Relaxed surfaces of Zr2Co5AlB2 (P4/mbm)

Miller indices refer to the conventional cell with roughly a = 8.7 Å, c = 3.1 Å. A slab's termination, or an adsorbate's site, needn't be the most stable one. Unless it was free, the lattice is the bulk crystal's, which may come from another functional.

A (110) slab (4 Al, 8 B, 20 Co and 8 Zr atoms, net moment 5.7 μB), relaxed in r2SCAN:
40
Lattice="3.0001 0 0 0 12.3778 0 0 0 27.3778" pbc="T T F"
Al 0 0.107 7.686
Zr 0 9.19 8.427
Co 1.5 1.847 8.507
Co 1.5 4.451 8.631
B 0 3.162 9.018
Co 1.5 7.131 9.335
Co 1.5 11.353 9.25
Co 1.5 9.28 10.539
Zr 0 0.938 10.576
Co 1.5 3.083 10.637
Zr 0 5.26 10.62
B 0 7.779 10.566
B 0 10.742 10.582
Co 1.5 7.17 11.904
Co 1.5 11.407 11.852
B 0 3.079 12.067
Co 1.5 1.79 12.746
Co 1.5 4.367 12.762
Zr 0 9.274 12.769
Al 0 6.179 13.701
Al 0 12.368 13.676
Zr 0 3.085 14.609
Co 1.5 7.979 14.632
Co 1.5 10.556 14.615
B 0 9.268 15.311
Co 1.5 0.981 15.474
Co 1.5 5.218 15.526
Co 1.5 9.272 16.741
B 0 1.59 16.812
Co 1.5 3.091 16.839
B 0 4.553 16.796
Zr 0 7.127 16.802
Zr 0 11.449 16.758
Co 1.5 0.942 18.043
Co 1.5 5.164 18.128
B 0 9.351 18.36
Co 1.5 10.64 18.747
Co 1.5 8.036 18.871
Zr 0 3.001 18.951
Al 0 6.296 19.691

A (110) slab (4 Al, 8 B, 20 Co and 8 Zr atoms, net moment 7.7 μB), relaxed in r2SCAN with the first 14 atoms held:
40
Lattice="3.0001 0 0 0 12.3778 0 0 0 26.478" pbc="T T F"
Co 1.5 0.966 11.881
Co 1.5 5.222 11.881
B 0 9.283 12.057
Co 1.5 7.997 12.722
Co 1.5 10.57 12.722
Zr 0 3.094 12.789
Al 0 0 13.689
Al 0 6.189 13.689
Zr 0 9.283 14.589
Co 1.5 1.808 14.655
Co 1.5 4.381 14.655
B 0 3.094 15.321
Co 1.5 7.155 15.497
Co 1.5 11.411 15.497
Al 0 6.264 7.669
Al 0 12.303 7.669
Zr 0 3.094 8.41
Co 1.5 7.996 8.506
Co 1.5 10.571 8.506
B 0 9.283 9.027
Co 1.5 0.999 9.279
Co 1.5 5.19 9.279
B 0 1.625 10.598
Co 1.5 3.094 10.561
B 0 4.564 10.598
Zr 0 7.121 10.581
Co 1.5 9.283 10.609
Zr 0 11.446 10.581
Zr 0 0.915 16.81
Co 1.5 3.094 16.77
Zr 0 5.274 16.81
B 0 7.796 16.82
Co 1.5 9.283 16.822
B 0 10.77 16.82
Co 1.5 7.154 18.067
Co 1.5 11.413 18.067
B 0 3.094 18.397
Co 1.5 1.746 18.786
Co 1.5 4.443 18.786
Zr 0 9.283 18.914

A (100) slab (4 Al, 8 B, 20 Co and 8 Zr atoms, net moment 7.6 μB), relaxed in r2SCAN with the first 20 atoms held:
40
Lattice="3.0001 0 0 0 8.7525 0 0 0 31.9871" pbc="T T F"
Zr 0 1.552 11.876
Co 1.5 3.781 12.286
Co 1.5 8.157 12.739
Zr 0 5.928 13.149
B 0 3.342 13.667
Co 1.5 1.962 14.106
Al 0 0 14.701
Co 1.5 4.376 14.701
Co 1.5 6.791 15.296
B 0 5.41 15.735
Zr 0 2.824 16.252
Co 1.5 0.595 16.662
Co 1.5 4.971 17.115
Zr 0 7.201 17.525
B 0 1.034 18.043
Co 1.5 2.415 18.482
Co 1.5 0 19.077
Al 0 4.376 19.077
Co 1.5 6.338 19.672
B 0 7.718 20.111
Zr 0 3.083 7.618
Co 1.5 0.769 7.888
Co 1.5 4.944 8.559
Zr 0 7.099 8.65
B 0 1.08 9.206
Co 1.5 2.446 9.794
Co 1.5 8.73 10.281
Al 0 4.388 10.38
Co 1.5 6.356 10.936
B 0 7.716 11.323
Zr 0 1.571 20.672
Co 1.5 3.802 21.063
Co 1.5 8.138 21.469
Zr 0 5.893 21.894
B 0 3.303 22.531
Co 1.5 1.944 22.814
Al 0 8.736 23.38
Co 1.5 4.351 23.582
Co 1.5 6.805 24.036
B 0 5.543 24.278

A (201) slab (10 Al, 20 B, 50 Co and 20 Zr atoms, net moment 15.6 μB), relaxed in r2SCAN:
100
Lattice="8.7525 0 0 0 10.6117 0 0 0 27.3724" pbc="T T F"
Al 0.009 0.237 7.778
Co 0.531 2.62 7.864
Co 3.927 7.817 7.907
B 0.979 4.541 8.193
B 3.456 9.765 8.215
Zr 7.259 3.947 8.291
Zr 5.936 9.328 8.263
Co 6.813 1.35 8.594
Co 6.262 6.698 8.628
Co 4.406 0.82 8.878
Zr 2.815 2.911 8.941
Co 8.709 6.145 8.878
Zr 1.562 8.205 8.959
Co 1.998 0.27 9.116
Co 2.383 5.615 9.178
B 5.388 2.596 9.33
B 7.719 7.888 9.367
Co 4.973 4.538 9.859
Co 8.149 9.828 9.88
Al 0.006 1.72 10.079
Al 4.35 6.995 10.103
Co 0.571 4.112 10.164
Co 3.803 9.419 10.188
B 3.335 0.847 10.574
B 1.041 6.161 10.577
Zr 5.925 0.393 10.844
Zr 7.2 5.691 10.837
Co 6.776 3.041 10.861
Co 6.345 8.359 10.879
Co 4.349 2.536 11.167
Co 0.016 7.849 11.176
Co 1.954 2.045 11.542
Zr 2.814 4.643 11.528
Zr 1.554 9.954 11.538
Co 2.41 7.367 11.554
B 5.394 4.247 11.843
B 7.725 9.553 11.876
Co 8.154 0.92 12.354
Co 4.974 6.23 12.355
Al 8.74 3.394 12.468
Al 4.382 8.699 12.487
Co 3.77 0.554 12.584
Co 0.599 5.867 12.581
B 3.337 2.535 13.017
B 1.033 7.846 13.023
Zr 5.919 2.118 13.318
Zr 7.203 7.423 13.325
Co 6.781 4.73 13.353
Co 6.339 10.035 13.359
Co 4.375 4.239 13.673
Co 8.751 9.549 13.7
Co 1.963 3.753 14.013
Zr 2.827 6.365 14.048
Co 2.405 9.058 14.02
Zr 1.543 1.058 14.055
B 5.409 5.942 14.349
B 7.713 0.641 14.355
Co 8.146 2.623 14.788
Co 4.975 7.92 14.791
Al 0.006 5.088 14.886
Al 4.364 10.394 14.904
Co 3.778 2.256 15.018
Co 0.598 7.558 15.018
B 3.349 4.235 15.497
B 1.017 9.541 15.529
Co 6.33 1.131 15.83
Zr 5.931 3.834 15.834
Co 6.786 6.421 15.819
Zr 7.19 9.145 15.844
Co 8.725 0.64 16.205
Co 4.392 5.938 16.197
Co 2.4 0.135 16.511
Zr 1.549 2.783 16.528
Co 1.969 5.429 16.494
Zr 2.824 8.097 16.535
B 7.712 2.329 16.798
B 5.417 7.627 16.795
Co 8.179 4.369 17.185
Co 4.947 9.676 17.208
Al 4.382 1.456 17.294
Al 8.726 6.793 17.269
Co 3.772 3.96 17.493
Co 0.597 9.25 17.513
B 1.012 0.58 18.043
B 3.343 5.9 18.005
Co 6.76 8.172 18.195
Co 6.374 2.906 18.257
Zr 7.191 0.265 18.431
Zr 5.938 5.583 18.414
Co 0.03 2.356 18.494
Co 4.333 7.643 18.494
Co 1.886 7.089 18.745
Co 2.437 1.826 18.779
Zr 1.56 4.46 19.109
Zr 2.883 9.841 19.081
B 7.832 4.023 19.158
B 5.355 9.246 19.18
Co 4.907 0.556 19.508
Co 8.303 5.971 19.466
Al 4.385 2.939 19.594

A (210) slab (6 Al, 12 B, 30 Co and 12 Zr atoms, net moment 12.6 μB), relaxed in r2SCAN with the first 26 atoms held:
60
Lattice="3.0001 0 0 0 19.5711 0 0 0 26.9925" pbc="T T F"
Zr 0 12.437 11.414
Co 1.5 1.612 11.476
Co 1.5 5.871 11.539
Al 0 15.657 11.539
Co 1.5 10.131 11.603
Zr 0 18.877 11.664
Zr 0 7.953 12.233
B 0 5.409 12.926
Co 1.5 14.168 12.949
B 0 10.355 13.034
Co 1.5 17.066 13.028
Co 1.5 3.978 13.151
Al 0 1.957 13.496
Co 1.5 11.743 13.496
Co 1.5 19.508 13.841
Co 1.5 6.419 13.965
Co 1.5 9.317 14.044
B 0 13.13 13.959
B 0 18.076 14.066
Zr 0 15.532 14.759
Zr 0 4.608 15.328
Co 1.5 13.355 15.39
Co 1.5 2.302 15.517
Al 0 7.828 15.453
Co 1.5 17.614 15.453
Zr 0 11.049 15.578
Zr 0 0.603 7.534
Co 1.5 13.688 7.655
Co 1.5 17.975 7.729
Al 0 3.921 7.834
Zr 0 15.705 8.299
Co 1.5 2.383 9.002
B 0 13.215 8.95
Co 1.5 5.331 9.142
B 0 18.138 9.102
Co 1.5 11.825 9.301
Co 1.5 0.009 9.575
Al 0 9.8 9.656
B 0 6.403 10.045
Co 1.5 7.786 9.983
B 0 1.384 10.063
Co 1.5 14.26 10.086
Co 1.5 17.129 10.139
Zr 0 3.835 10.839
Zr 0 0.083 16.165
Co 1.5 6.37 16.873
B 0 2.482 16.961
Co 1.5 15.714 17.043
B 0 17.123 17.009
Co 1.5 9.158 17.101
Co 1.5 3.902 17.414
Al 0 13.675 17.358
Co 1.5 11.566 17.828
Co 1.5 18.264 17.778
Co 1.5 1.491 17.942
B 0 5.303 17.881
B 0 10.202 17.852
Zr 0 7.639 18.719
Co 1.5 5.493 19.25
Zr 0 3.199 19.408

A (111) slab (8 Al, 16 B, 40 Co and 16 Zr atoms, net moment 10.1 μB), relaxed in r2SCAN:
80
Lattice="9.2524 0 0 0.9728 9.2011 0 0 0 25.7987" pbc="T T F"
Zr 2.789 1.288 7.515
B 0.913 2.973 7.743
Co 4.035 6.101 8.092
Co 2.346 8.195 8.073
Zr 1.514 5.464 8.327
B 5.015 0.357 8.364
Co 0.253 1.296 8.434
Co 6.444 4.592 8.41
Co 8.8 3.7 8.904
Al 4.156 3.776 8.948
Al 9.195 8.316 8.91
Co 4.579 8.398 8.915
Zr 6.851 1.976 9.026
Co 1.892 2.938 9.471
Co 8.275 6.064 9.515
B 3.106 7.015 9.584
Co 4.2 1.449 9.834
Co 6.918 8.737 9.833
Zr 5.684 6.336 10.064
Zr 1.736 0.348 10.242
B 9.253 2.198 10.225
B 7.288 4.373 10.194
Co 3.058 5.219 10.63
Co 1.362 7.107 10.633
B 5.125 8.779 10.868
Co 8.347 0.506 10.992
Co 5.518 3.661 11.006
Zr 0.498 4.623 11.129
Co 7.777 2.848 11.487
Al 3.172 2.865 11.599
Co 3.667 7.447 11.551
Al 8.279 7.456 11.564
Zr 5.864 1.115 11.918
Co 0.804 2.047 12.128
Co 7.233 5.206 12.113
B 2.176 6.144 12.268
Co 3.258 0.479 12.502
Co 5.953 7.775 12.47
B 8.276 1.332 12.898
B 6.338 3.493 12.901
Zr 4.655 5.391 12.863
Zr 1.679 8.634 12.936
Co 2.103 4.346 13.297
Co 9.634 6.25 13.329
B 4.158 7.881 13.53
Co 4.557 2.777 13.67
Co 8.354 8.82 13.686
Zr 8.749 3.709 13.881
Al 2.189 1.959 14.2
Co 2.667 6.578 14.247
Al 7.308 6.569 14.234
Co 6.836 1.976 14.312
Zr 4.863 0.201 14.67
Co 9.096 1.163 14.793
Co 6.266 4.318 14.806
B 1.209 5.247 14.931
Co 4.972 6.918 15.166
Co 3.276 8.807 15.169
B 7.326 0.451 15.605
B 5.36 2.627 15.574
Zr 3.625 4.476 15.557
Zr 9.903 7.689 15.734
Co 1.161 3.376 15.965
Co 8.668 5.289 15.965
B 3.228 7.01 16.214
Co 3.469 1.886 16.328
Co 7.311 7.961 16.284
Zr 7.762 2.848 16.773
Al 1.205 1.048 16.851
Co 5.813 1.124 16.895
Co 1.755 5.627 16.883
Al 6.392 5.709 16.888
Co 8.169 0.232 17.389
Co 5.108 3.528 17.365
B 9.599 4.467 17.435
Zr 4.82 8.561 17.471
Co 3.988 5.83 17.725
Co 2.298 7.924 17.707
B 4.448 1.852 18.056
Zr 2.572 3.536 18.283

A (101) slab (8 Al, 16 B, 40 Co and 16 Zr atoms, net moment 12 μB), relaxed in r2SCAN:
80
Lattice="8.7525 0 0 0 9.2524 0 0 0 26.2053" pbc="T T F"
Zr 2.877 2.244 7.676
Co 3.836 7.444 7.807
B 5.406 2.141 8.056
Co 8.736 5.637 8.246
Co 6.245 6.192 8.158
Al 8.738 1.154 8.377
Co 2.552 5.017 8.466
Zr 5.872 8.774 8.476
B 3.377 9.197 8.579
Co 4.84 3.739 8.885
Zr 1.52 7.551 8.866
Co 0.79 3.284 8.957
B 7.671 7.101 9.202
Co 6.745 1.98 9.413
Co 4.33 1.435 9.629
Al 4.378 6.101 9.717
Co 1.973 0.868 9.788
Zr 7.208 4.545 9.905
B 1.072 5.132 9.873
Co 8.143 8.869 10.166
Co 3.784 8.421 10.399
Zr 2.81 3.407 10.509
B 5.405 2.948 10.684
Co 6.333 7.182 10.773
Co 8.752 6.59 10.92
Al 0.007 1.983 11.018
Co 2.409 6.036 11.185
B 3.326 0.957 11.361
Zr 5.939 0.472 11.462
Co 4.984 4.721 11.637
Co 0.589 4.318 11.756
Zr 1.538 8.507 11.865
B 7.723 8.05 12.034
Co 6.797 3.001 12.198
Co 4.381 2.428 12.411
Al 4.379 7.052 12.429
Co 1.954 1.867 12.618
B 1.034 6.085 12.721
Zr 7.2 5.589 12.845
Co 8.152 0.589 13.015
Co 3.776 0.136 13.19
Zr 2.824 4.388 13.361
B 5.41 3.892 13.484
Co 6.33 8.11 13.588
Al 0.003 2.924 13.777
Co 0.004 7.549 13.794
Co 2.421 6.975 14.008
B 3.347 1.927 14.171
Zr 5.914 1.469 14.34
Co 4.965 5.658 14.45
Co 0.608 5.255 14.568
Zr 1.562 0.252 14.743
B 7.702 9.02 14.844
Co 6.785 3.941 15.021
Al 4.383 7.994 15.187
Co 4.375 3.387 15.285
Co 1.957 2.794 15.432
B 1.029 7.029 15.521
Zr 7.186 6.569 15.696
Co 8.161 1.556 15.806
Co 3.767 1.108 16.039
B 5.448 4.845 16.332
Zr 2.832 5.432 16.301
Co 6.35 9.109 16.417
Al 0.002 3.876 16.488
Co 8.706 8.541 16.576
Co 2.369 7.997 16.793
B 3.294 2.875 17.003
Co 5.167 6.693 17.248
Zr 5.896 2.425 17.339
Co 0.464 6.237 17.32
B 7.753 0.78 17.627
Zr 1.496 1.203 17.729
Co 6.928 4.96 17.74
Al 4.362 8.823 17.828
Co 1.869 3.785 18.047
Co 4.36 4.34 17.959
B 1.03 7.836 18.15
Co 8.212 2.533 18.399
Zr 7.254 7.733 18.529

A (001) slab (8 Al, 16 B, 40 Co and 16 Zr atoms, net moment 18.1 μB), relaxed in r2SCAN with the first 40 atoms held:
80
Lattice="8.7525 0 0 0 8.7525 0 0 0 25.5005" pbc="T T F"
Al 0 0 10.5
B 5.41 1.034 10.5
Zr 2.824 1.552 10.5
Zr 7.201 2.824 10.5
B 1.034 3.342 10.5
Al 4.376 4.376 10.5
B 7.718 5.41 10.5
Zr 1.552 5.928 10.5
Zr 5.928 7.201 10.5
B 3.342 7.718 10.5
Co 4.376 0 12
Co 6.791 0.595 12
Co 0.595 1.962 12
Co 4.971 2.415 12
Co 2.415 3.781 12
Co 0 4.376 12
Co 6.338 4.971 12
Co 3.781 6.338 12
Co 8.157 6.791 12
Co 1.962 8.157 12
Al 0 0 13.5
B 5.41 1.034 13.5
Zr 2.824 1.552 13.5
Zr 7.201 2.824 13.5
B 1.034 3.342 13.5
Al 4.376 4.376 13.5
B 7.718 5.41 13.5
Zr 1.552 5.928 13.5
Zr 5.928 7.201 13.5
B 3.342 7.718 13.5
Co 4.376 0 15
Co 6.791 0.595 15
Co 0.595 1.962 15
Co 4.971 2.415 15
Co 2.415 3.781 15
Co 0 4.376 15
Co 6.338 4.971 15
Co 3.781 6.338 15
Co 8.157 6.791 15
Co 1.962 8.157 15
Zr 2.868 1.508 7.374
Zr 7.245 2.868 7.374
Zr 1.508 5.884 7.374
Zr 5.884 7.245 7.374
B 5.422 1.046 7.634
B 1.046 3.331 7.634
B 7.707 5.422 7.634
B 3.331 7.707 7.634
Al 0 0 7.708
Al 4.376 4.376 7.708
Co 4.376 0 8.998
Co 6.795 0.585 8.975
Co 0.585 1.957 8.975
Co 4.961 2.419 8.975
Co 2.419 3.791 8.975
Co 0 4.376 8.998
Co 6.333 4.961 8.975
Co 3.791 6.333 8.975
Co 8.167 6.795 8.975
Co 1.957 8.167 8.975
Al 0 0 16.383
Al 4.376 4.376 16.383
B 5.42 1.044 16.503
B 1.044 3.332 16.503
B 7.708 5.42 16.503
B 3.332 7.708 16.503
Zr 2.825 1.551 16.627
Zr 7.201 2.825 16.627
Zr 1.551 5.927 16.627
Zr 5.927 7.201 16.627
Co 4.376 0 17.911
Co 6.861 0.606 17.86
Co 0.606 1.891 17.86
Co 4.983 2.485 17.86
Co 2.485 3.77 17.86
Co 0 4.376 17.911
Co 6.268 4.983 17.86
Co 3.77 6.268 17.86
Co 8.146 6.861 17.86
Co 1.891 8.146 17.86

A (310) slab (8 Al, 16 B, 40 Co and 16 Zr atoms, net moment 19.5 μB), relaxed in r2SCAN with the first 33 atoms held:
80
Lattice="3.0001 0 0 0 27.6777 0 0 0 27.8846" pbc="T T F"
Zr 0 25.312 11.565
B 0 16.683 11.716
Co 1.5 27.622 11.705
Co 1.5 12.654 12.081
Co 1.5 20.469 12.171
Co 1.5 4.152 12.37
Co 1.5 17.991 12.37
Co 1.5 15.512 12.569
Co 1.5 23.327 12.659
Co 1.5 8.359 13.036
B 0 19.298 13.024
Zr 0 10.669 13.175
Zr 0 6.115 13.352
Co 1.5 2.049 13.698
B 0 3.498 13.678
Al 0 0 13.754
Al 0 13.839 13.754
B 0 24.18 13.83
Co 1.5 25.629 13.81
Zr 0 21.563 14.157
Zr 0 17.009 14.333
B 0 8.379 14.484
Co 1.5 19.318 14.473
Co 1.5 4.351 14.849
Co 1.5 12.166 14.939
Co 1.5 9.687 15.138
Co 1.5 23.526 15.138
Co 1.5 7.208 15.337
Co 1.5 15.024 15.427
Co 1.5 0.056 15.803
B 0 10.995 15.792
Zr 0 2.365 15.943
Zr 0 25.489 16.12
Co 1.5 25.085 7.573
Zr 0 27.267 7.765
B 0 24.902 8.902
Co 1.5 1.134 9.448
Co 1.5 12.45 9.614
Co 1.5 26.353 9.613
Co 1.5 23.874 9.857
Co 1.5 3.816 9.98
Co 1.5 16.699 10.313
B 0 27.652 10.254
Zr 0 18.915 10.434
Zr 0 14.365 10.553
B 0 11.782 10.826
B 0 4.841 10.907
Co 1.5 10.354 10.983
Al 0 22.185 11.019
Co 1.5 6.24 11.067
Al 0 8.28 11.055
Zr 0 2.224 11.396
Co 1.5 21.43 16.437
Al 0 5.54 16.525
Al 0 19.373 16.475
B 0 15.86 16.599
Co 1.5 17.333 16.601
B 0 22.815 16.565
Zr 0 13.249 16.981
Zr 0 8.71 17.098
B 0 0.099 17.245
Co 1.5 10.99 17.22
Co 1.5 23.752 17.593
Co 1.5 3.909 17.716
Co 1.5 1.396 17.913
Co 1.5 15.246 17.899
Co 1.5 26.646 18.156
Co 1.5 6.626 18.344
B 0 2.729 18.564
Zr 0 17.05 18.912
Al 0 24.959 19.093
B 0 7.522 19.202
Al 0 11.011 19.226
Co 1.5 13.076 19.175
Co 1.5 8.886 19.394
B 0 14.468 19.352
Zr 0 4.914 19.732
Zr 0 0.519 19.872
Co 1.5 2.741 19.946
Co 1.5 15.368 20.355

A (410) slab (10 Al, 20 B, 50 Co and 20 Zr atoms, net moment 21.2 μB), relaxed in r2SCAN with the first 35 atoms held:
100
Lattice="3.0001 0 0 0 36.0873 0 0 0 25.3049" pbc="T T F"
Co 1.5 3.882 10.693
Co 1.5 6.368 10.684
Co 1.5 8.855 10.676
Al 0 24.412 10.684
Co 1.5 16.022 10.76
Co 1.5 26.459 10.786
Zr 0 30.539 10.752
B 0 27.905 10.877
Zr 0 35.094 10.925
B 0 7.622 11.437
Co 1.5 11.667 11.382
Al 0 2.123 11.746
Co 1.5 20.166 11.746
Co 1.5 28.666 12.11
B 0 32.711 12.055
Zr 0 5.239 12.566
B 0 12.428 12.614
Zr 0 9.793 12.739
Co 1.5 13.873 12.706
Co 1.5 24.311 12.732
Co 1.5 0.364 12.799
Al 0 15.921 12.807
Co 1.5 31.478 12.815
Co 1.5 33.965 12.807
Co 1.5 7.531 12.882
Co 1.5 17.968 12.908
Zr 0 22.048 12.875
B 0 19.414 13
Zr 0 26.603 13.048
Co 1.5 3.176 13.504
B 0 35.218 13.559
Co 1.5 11.675 13.868
Al 0 29.719 13.868
Co 1.5 20.175 14.232
B 0 24.219 14.177
Co 1.5 1.059 7.534
Al 0 19.072 7.728
Co 1.5 9.724 7.987
B 0 13.478 8.06
Zr 0 22.442 8.355
Co 1.5 5.226 8.51
Co 1.5 12.312 8.534
Co 1.5 14.831 8.453
Zr 0 26.517 8.526
Co 1.5 30.798 8.454
Zr 0 2.889 8.616
Co 1.5 17.36 8.604
B 0 29.444 8.563
Al 0 32.883 8.641
B 0 0.304 8.689
Co 1.5 34.952 8.726
Zr 0 7.577 8.775
Co 1.5 24.465 8.809
B 0 16.113 9.226
Co 1.5 20.262 9.23
Co 1.5 28.56 9.491
Al 0 10.628 9.69
B 0 5.118 9.877
Co 1.5 1.073 10.026
Zr 0 13.764 10.449
B 0 20.949 10.483
Zr 0 18.259 10.618
Co 1.5 22.38 10.591
Co 1.5 32.787 10.636
Zr 0 32.849 14.69
Zr 0 1.291 14.85
B 0 3.947 14.773
Co 1.5 5.388 14.824
Al 0 7.453 14.855
Co 1.5 15.834 14.88
Co 1.5 22.985 14.915
Co 1.5 25.439 14.948
Co 1.5 27.969 14.944
Co 1.5 9.474 15.015
Zr 0 13.56 15.026
Co 1.5 35.125 14.982
B 0 10.931 15.206
Zr 0 18.06 15.173
B 0 26.693 15.725
Co 1.5 30.663 15.776
Al 0 21.193 15.919
Co 1.5 3.275 16.128
Co 1.5 11.642 16.367
B 0 15.666 16.424
B 0 31.499 16.697
Co 1.5 7.398 16.756
Zr 0 24.236 16.86
B 0 2.38 17.049
Co 1.5 14.387 16.962
Zr 0 28.834 16.993
Co 1.5 32.85 16.99
Al 0 35.004 16.991
Zr 0 5.354 17.072
Co 1.5 19.524 17.123
Co 1.5 26.651 17.105
Co 1.5 1.028 17.152
Zr 0 9.418 17.25
Co 1.5 16.995 17.178
B 0 18.337 17.569
Co 1.5 22.153 17.562
